Relaxed crystal structures

Sc2TcAl (Fm-3m), relaxed in PBE:
{"group": "Fm-3m", "cell": {"a": 6.617}, "sites": [["Sc", "8c", 0.25, 0.25, 0.25], ["Tc", "4a", 0, 0, 0], ["Al", "4b", 0.5, 0.5, 0.5]]}

Sc3Tc (Fm-3m), relaxed in r2SCAN:
{"group": "Fm-3m", "cell": {"a": 6.794}, "sites": [["Sc", "8c", 0.25, 0.25, 0.25], ["Tc", "4a", 0, 0, 0], ["Sc", "4b", 0.5, 0.5, 0.5]]}

Sc2TcAl (P4/mmm), relaxed in r2SCAN:
{"group": "P4/mmm", "cell": {"a": 4.5, "c": 3.555}, "sites": [["Tc", "1a", 0, 0, 0], ["Al", "1c", 0.5, 0.5, 0], ["Sc", "2e", 0, 0.5, 0.5]]}

LiSc2Ir (P4/mmm), relaxed in r2SCAN:
{"group": "P4/mmm", "cell": {"a": 4.618, "c": 3.263}, "sites": [["Ir", "1a", 0, 0, 0], ["Li", "1c", 0.5, 0.5, 0], ["Sc", "2e", 0, 0.5, 0.5]]}

LiScIrAl (F-43m), relaxed in r2SCAN:
{"group": "F-43m", "cell": {"a": 6.265}, "sites": [["Ir", "4a", 0, 0, 0], ["Li", "4b", 0.5, 0.5, 0.5], ["Sc", "4c", 0.25, 0.25, 0.25], ["Al", "4d", 0.75, 0.75, 0.75]]}

ScRhZn2 (Fm-3m), relaxed in PBE:
{"group": "Fm-3m", "cell": {"a": 6.286}, "sites": [["Zn", "8c", 0.25, 0.25, 0.25], ["Rh", "4a", 0, 0, 0], ["Sc", "4b", 0.5, 0.5, 0.5]]}

LiScZrRu (F-43m), relaxed in PBE:
{"group": "F-43m", "cell": {"a": 6.559}, "sites": [["Ru", "4a", 0, 0, 0], ["Li", "4b", 0.5, 0.5, 0.5], ["Sc", "4c", 0.25, 0.25, 0.25], ["Zr", "4d", 0.75, 0.75, 0.75]]}

LiScIrGa (F-43m), relaxed in r2SCAN:
{"group": "F-43m", "cell": {"a": 6.254}, "sites": [["Ir", "4a", 0, 0, 0], ["Li", "4b", 0.5, 0.5, 0.5], ["Sc", "4c", 0.25, 0.25, 0.25], ["Ga", "4d", 0.75, 0.75, 0.75]]}
